Relaxed structures: P21/c Pd7Se2(100) on R-3m PtCoO2(0001)

1 cell of Pd7Se2(100) on 8 of PtCoO2(0001), with [010] along [1-210]; the film is strained by +5.0% and +3.1% in the plane and −5.9% along its normal. The learned potential PET-MAD placed the film on the substrate, for up to three pairs of terminations. DFT then relaxed up to 6 Å on each side of the interface, with the rest of the substrate held and the rest of the film rigid, and the same atoms of each slab alone.

The strained slab of P21/c Pd7Se2(100) alone (42 Pd and 12 Se atoms), relaxed in r2SCAN+rVV10:
54
Lattice="5.6307 0 0 0 9.7527 0 0 0 28" pbc="T T F"
Se 4.418 4.66 6.747
Se 2.679 9.538 6.749
Pd 3.131 2.373 7.201
Pd 3.966 7.249 7.198
Pd 4.947 0.132 7.381
Pd 2.152 5.008 7.381
Pd 0.102 2.949 7.881
Pd 1.367 7.827 7.885
Pd 1.533 0.762 8.746
Pd 5.565 5.637 8.742
Pd 2.227 3.418 9.556
Pd 4.866 8.293 9.553
Pd 4.087 1.302 9.688
Pd 3.013 6.176 9.687
Se 0.562 2.047 10.695
Pd 4.671 4.056 10.727
Se 0.906 6.926 10.688
Pd 2.429 8.934 10.728
Pd 1.586 4.788 11.741
Pd 5.512 9.656 11.742
Pd 2.7 1.952 12.031
Pd 4.403 6.817 12.03
Se 3.688 4.509 13.036
Se 3.408 9.387 13.033
Pd 5.357 2.649 13.058
Pd 1.747 7.521 13.054
Pd 1.252 0.447 14.089
Pd 0.22 5.32 14.09
Pd 2.145 3.185 14.507
Pd 4.957 8.062 14.498
Pd 4.068 1.046 14.909
Pd 3.031 5.927 14.91
Pd 4.564 3.725 15.945
Pd 2.538 8.6 15.944
Se 0.593 1.859 15.968
Se 0.874 6.739 15.965
Pd 1.567 4.471 16.961
Pd 5.528 9.341 16.963
Pd 2.736 1.662 17.24
Pd 4.366 6.526 17.24
Pd 5.411 2.397 18.241
Pd 1.688 7.272 18.241
Se 3.675 4.196 18.273
Se 3.416 9.075 18.269
Pd 1.251 0.293 19.314
Pd 0.221 5.169 19.316
Pd 2.059 2.988 19.762
Pd 5.034 7.866 19.753
Pd 4.048 0.788 20.073
Pd 3.047 5.666 20.07
Pd 4.574 3.355 20.801
Pd 2.526 8.235 20.807
Se 0.548 1.63 21.2
Se 0.915 6.516 21.2

The interface (16 Co, 32 O, 42 Pd, 16 Pt and 12 Se atoms), relaxed in r2SCAN+rVV10:
118
Lattice="5.6307 0 0 0 9.7527 0 0 0 40.32" pbc="T T F"
O 1.41 0.813 7.083
O 4.225 0.813 7.083
O 0.002 3.251 7.083
O 2.818 3.251 7.083
O 1.41 5.689 7.083
O 4.225 5.689 7.083
O 0.002 8.127 7.083
O 2.818 8.127 7.083
Co 0.002 1.625 7.953
Co 2.817 1.625 7.953
Co 1.409 4.063 7.953
Co 4.225 4.063 7.953
Co 0.002 6.501 7.953
Co 2.817 6.501 7.953
Co 1.409 8.939 7.953
Co 4.225 8.939 7.953
O 1.409 2.436 8.95
O 4.225 2.436 8.95
O 0.002 4.874 8.95
O 2.817 4.874 8.95
O 1.409 7.312 8.95
O 4.225 7.312 8.95
O 0.002 9.751 8.95
O 2.817 9.751 8.95
Pt 1.407 2.437 10.92
Pt 4.223 2.437 10.92
Pt 0 4.875 10.92
Pt 2.815 4.875 10.92
Pt 1.407 7.313 10.92
Pt 4.223 7.313 10.92
Pt 0 9.751 10.92
Pt 2.815 9.751 10.92
O 1.407 2.432 12.924
O 4.226 2.436 12.924
O 2.818 4.871 12.922
O 5.626 4.87 12.925
O 1.403 7.312 12.924
O 4.222 7.308 12.924
O 0.004 9.746 12.925
O 2.811 9.747 12.922
Co 1.406 0.805 13.898
Co 4.225 0.807 13.884
Co 2.819 3.248 13.891
Co 5.63 3.245 13.899
Co 1.404 5.683 13.885
Co 4.223 5.682 13.899
Co 0 8.121 13.899
Co 2.81 8.124 13.891
O 2.824 1.613 14.841
O 1.414 4.064 14.829
O 2.806 6.489 14.842
O 4.216 8.94 14.827
O 5.626 1.616 14.858
O 4.222 4.06 14.868
O 0.004 6.492 14.86
O 1.408 8.936 14.868
Pt 2.791 1.631 16.882
Pt 5.626 1.604 16.943
Pt 1.373 4.07 16.887
Pt 0.012 6.478 16.948
Pt 2.847 6.508 16.884
Pt 4.264 8.947 16.881
Pt 4.217 4.038 16.974
Pt 1.419 8.915 16.974
Se 2.497 1.954 19.165
Se 3.153 6.84 19.164
Pd 1.098 3.944 19.373
Pd 4.575 8.815 19.359
Pd 0.124 1.466 19.525
Pd 5.521 6.332 19.539
Pd 4.008 3.866 19.596
Pd 1.655 8.758 19.602
Pd 3.531 0.887 20.991
Pd 2.141 5.781 21.003
Pd 1.874 2.95 21.84
Se 0.002 4.682 21.796
Pd 3.851 7.812 21.838
Se 0.056 9.584 21.803
Pd 4.824 2.485 22.827
Pd 0.883 7.392 22.836
Pd 2.056 0.371 23.209
Pd 3.65 5.249 23.203
Se 2.71 2.651 24.118
Pd 1.05 4.516 24.139
Se 2.991 7.529 24.121
Pd 4.659 9.388 24.143
Pd 0.554 1.837 25.174
Pd 5.153 6.717 25.175
Pd 4.259 3.976 25.583
Pd 1.447 8.853 25.592
Pd 3.37 1.239 25.994
Pd 2.333 6.111 25.995
Pd 1.84 3.438 27.029
Se 0.176 5.299 27.05
Pd 3.867 8.313 27.03
Se 5.526 0.426 27.053
Pd 4.815 2.75 28.056
Pd 0.888 7.619 28.056
Pd 2.003 0.702 28.345
Pd 3.706 5.59 28.345
Pd 1.112 4.858 29.346
Pd 4.592 9.733 29.348
Se 2.684 2.883 29.394
Se 3.014 7.763 29.399
Pd 0.602 2.124 30.417
Pd 5.105 7.001 30.415
Pd 4.34 4.242 30.563
Pd 1.357 9.122 30.573
Pd 3.642 1.571 31.291
Pd 2.055 6.448 31.295
Pd 2.224 3.77 32.191
Pd 3.482 8.642 32.187
Pd 4.22 5.852 32.748
Pd 1.486 0.976 32.76
Pd 5.245 3.199 32.942
Pd 0.457 8.073 32.946
Se 4.825 0.605 33.278
Se 0.876 5.476 33.284

The strained slab of P21/c Pd7Se2(100) alone (42 Pd and 12 Se atoms), relaxed in r2SCAN+rVV10:
54
Lattice="5.6307 0 0 0 9.7527 0 0 0 28" pbc="T T F"
Se 2.612 2.251 6.82
Se 3.098 7.136 6.826
Pd 1.066 4.022 7.193
Pd 4.652 8.9 7.194
Pd 0.47 1.452 7.936
Pd 5.245 6.328 7.936
Pd 4.175 3.579 8.222
Pd 1.536 8.458 8.235
Pd 3.274 0.877 8.688
Pd 2.442 5.754 8.686
Pd 1.866 3.039 9.748
Se 0.134 4.79 9.73
Se 5.573 9.675 9.736
Pd 3.852 7.913 9.75
Pd 4.803 2.231 10.713
Pd 0.911 7.094 10.713
Pd 2.001 0.233 11.068
Pd 3.714 5.118 11.066
Se 2.714 2.529 12.033
Se 2.994 7.407 12.035
Pd 1.053 4.394 12.053
Pd 4.663 9.266 12.057
Pd 0.558 1.715 13.088
Pd 5.157 6.595 13.089
Pd 4.263 3.854 13.498
Pd 1.451 8.731 13.506
Pd 3.374 1.117 13.909
Pd 2.337 5.989 13.909
Pd 1.844 3.316 14.943
Pd 3.871 8.191 14.944
Se 5.53 0.304 14.968
Se 0.18 5.177 14.964
Pd 4.819 2.628 15.97
Pd 0.892 7.497 15.97
Pd 2.007 0.58 16.26
Pd 3.71 5.468 16.259
Se 2.688 2.761 17.309
Pd 1.116 4.736 17.261
Se 3.018 7.641 17.313
Pd 4.596 9.611 17.263
Pd 0.606 2.002 18.332
Pd 5.109 6.879 18.329
Pd 4.344 4.12 18.477
Pd 1.361 9 18.487
Pd 3.645 1.449 19.206
Pd 2.059 6.326 19.209
Pd 2.228 3.648 20.105
Pd 3.486 8.52 20.102
Pd 1.49 0.854 20.674
Pd 4.224 5.73 20.662
Pd 5.249 3.077 20.856
Pd 0.461 7.951 20.86
Se 4.829 0.483 21.192
Se 0.88 5.354 21.198

The interface (16 Co, 32 O, 42 Pd, 16 Pt and 12 Se atoms), relaxed in r2SCAN+rVV10:
118
Lattice="5.6307 0 0 0 9.7527 0 0 0 40.32" pbc="T T F"
O 1.41 0.813 6.977
O 4.225 0.813 6.977
O 0.002 3.251 6.977
O 2.818 3.251 6.977
O 1.41 5.689 6.977
O 4.225 5.689 6.977
O 0.002 8.127 6.977
O 2.818 8.127 6.977
Co 0.002 1.625 7.847
Co 2.817 1.625 7.847
Co 1.409 4.063 7.847
Co 4.225 4.063 7.847
Co 0.002 6.501 7.847
Co 2.817 6.501 7.847
Co 1.409 8.939 7.847
Co 4.225 8.939 7.847
O 1.409 2.436 8.843
O 4.225 2.436 8.843
O 0.002 4.874 8.843
O 2.817 4.874 8.843
O 1.409 7.312 8.843
O 4.225 7.312 8.843
O 0.002 9.751 8.843
O 2.817 9.751 8.843
Pt 1.407 2.437 10.814
Pt 4.223 2.437 10.814
Pt 0 4.875 10.814
Pt 2.815 4.875 10.814
Pt 1.407 7.313 10.814
Pt 4.223 7.313 10.814
Pt 0 9.751 10.814
Pt 2.815 9.751 10.814
O 2.811 0.005 12.817
O 5.621 0.004 12.82
O 1.406 2.439 12.817
O 4.219 2.441 12.817
O 0.002 4.881 12.817
O 2.822 4.88 12.82
O 1.407 7.315 12.817
O 4.225 7.317 12.817
Co 1.401 0.816 13.787
Co 4.215 0.817 13.791
Co 2.813 3.255 13.788
Co 5.628 3.254 13.783
Co 1.412 5.692 13.787
Co 4.229 5.693 13.791
Co 2.816 8.131 13.783
Co 5.63 8.131 13.788
O 2.797 1.636 14.737
O 5.621 1.646 14.742
O 1.4 4.049 14.747
O 0.016 6.513 14.736
O 2.823 6.522 14.742
O 1.413 8.925 14.747
O 4.231 4.065 14.757
O 4.212 8.942 14.756
Pt 2.782 1.654 16.798
Pt 5.623 1.673 16.818
Pt 4.181 4.101 16.833
Pt 1.398 4.169 16.81
Pt 0.031 6.53 16.797
Pt 2.82 6.55 16.818
Pt 1.415 9.045 16.81
Pt 4.263 8.977 16.834
Pd 1.133 0.659 19.026
Pd 1.681 5.537 19.026
Pd 3.983 1.791 19.067
Pd 4.461 6.668 19.066
Se 3.761 4.262 19.184
Se 4.683 9.138 19.185
Pd 1.804 2.994 20.347
Pd 1.009 7.87 20.349
Pd 3.002 0.088 20.962
Pd 5.443 4.964 20.962
Pd 4.837 2.29 21.464
Pd 3.613 7.168 21.465
Se 1.335 1.402 22.221
Se 1.485 6.275 22.218
Pd 3.063 4.318 22.375
Pd 5.384 9.2 22.375
Pd 0.551 3.74 23.388
Pd 2.266 8.613 23.387
Pd 3.376 1.69 23.627
Pd 5.079 6.578 23.626
Se 4.083 4.008 24.629
Se 4.364 8.886 24.631
Pd 0.402 0.993 24.654
Pd 2.423 5.873 24.65
Pd 1.928 3.195 25.684
Pd 0.895 8.075 25.686
Pd 2.82 0.458 26.103
Pd 0.002 5.333 26.094
Pd 4.743 2.596 26.505
Pd 3.707 7.468 26.506
Pd 3.213 4.795 27.54
Pd 5.24 9.67 27.541
Se 1.268 1.784 27.564
Se 1.549 6.656 27.56
Pd 0.557 4.107 28.567
Pd 2.261 8.976 28.567
Pd 3.407 2.031 28.807
Pd 5.045 6.918 28.804
Pd 0.398 1.281 29.839
Pd 2.424 6.158 29.84
Se 4.038 4.256 29.87
Se 4.406 9.137 29.877
Pd 1.916 3.377 30.92
Pd 0.904 8.247 30.917
Pd 2.797 0.727 31.19
Pd 0.012 5.602 31.181
Pd 4.737 2.866 31.703
Pd 3.708 7.743 31.707
Pd 5.133 0.275 32.482
Pd 3.317 5.154 32.494
Se 1.299 1.833 32.925
Se 1.512 6.704 32.924
Pd 0.879 4.241 33.364
Pd 1.927 9.111 33.364

The strained slab of P21/c Pd7Se2(100) alone (42 Pd and 12 Se atoms), relaxed in r2SCAN+rVV10:
54
Lattice="5.6307 0 0 0 9.7527 0 0 0 28" pbc="T T F"
Pd 3.611 1.509 6.735
Pd 4.831 6.39 6.736
Se 4.055 3.889 7.206
Se 4.387 8.769 7.205
Pd 0.504 0.616 7.555
Pd 2.312 5.495 7.559
Pd 1.845 2.913 8.38
Pd 0.969 7.79 8.382
Pd 2.838 0.145 8.901
Pd 5.605 5.019 8.897
Pd 4.702 2.359 9.169
Pd 3.747 7.24 9.171
Se 1.246 1.464 10.241
Pd 3.195 4.478 10.235
Se 1.572 6.335 10.236
Pd 5.254 9.36 10.235
Pd 0.559 3.677 11.255
Pd 2.26 8.548 11.254
Pd 3.376 1.664 11.532
Pd 5.079 6.552 11.531
Se 4.084 3.982 12.534
Se 4.364 8.86 12.536
Pd 0.402 0.967 12.558
Pd 2.423 5.847 12.555
Pd 1.928 3.168 13.589
Pd 0.896 8.048 13.591
Pd 2.821 0.431 14.008
Pd 0.002 5.307 13.999
Pd 4.744 2.57 14.41
Pd 3.707 7.442 14.411
Pd 3.214 4.769 15.445
Pd 5.24 9.644 15.445
Se 1.269 1.757 15.469
Se 1.55 6.63 15.465
Pd 0.558 4.081 16.472
Pd 2.262 8.95 16.471
Pd 3.408 2.005 16.712
Pd 5.046 6.892 16.709
Pd 0.398 1.255 17.744
Pd 2.424 6.131 17.745
Se 4.039 4.23 17.775
Se 4.406 9.111 17.782
Pd 1.916 3.35 18.825
Pd 0.905 8.221 18.822
Pd 2.797 0.701 19.094
Pd 0.012 5.576 19.086
Pd 4.737 2.84 19.608
Pd 3.709 7.717 19.612
Pd 5.133 0.249 20.387
Pd 3.318 5.128 20.399
Se 1.299 1.807 20.83
Se 1.513 6.678 20.829
Pd 0.88 4.215 21.269
Pd 1.928 9.085 21.269
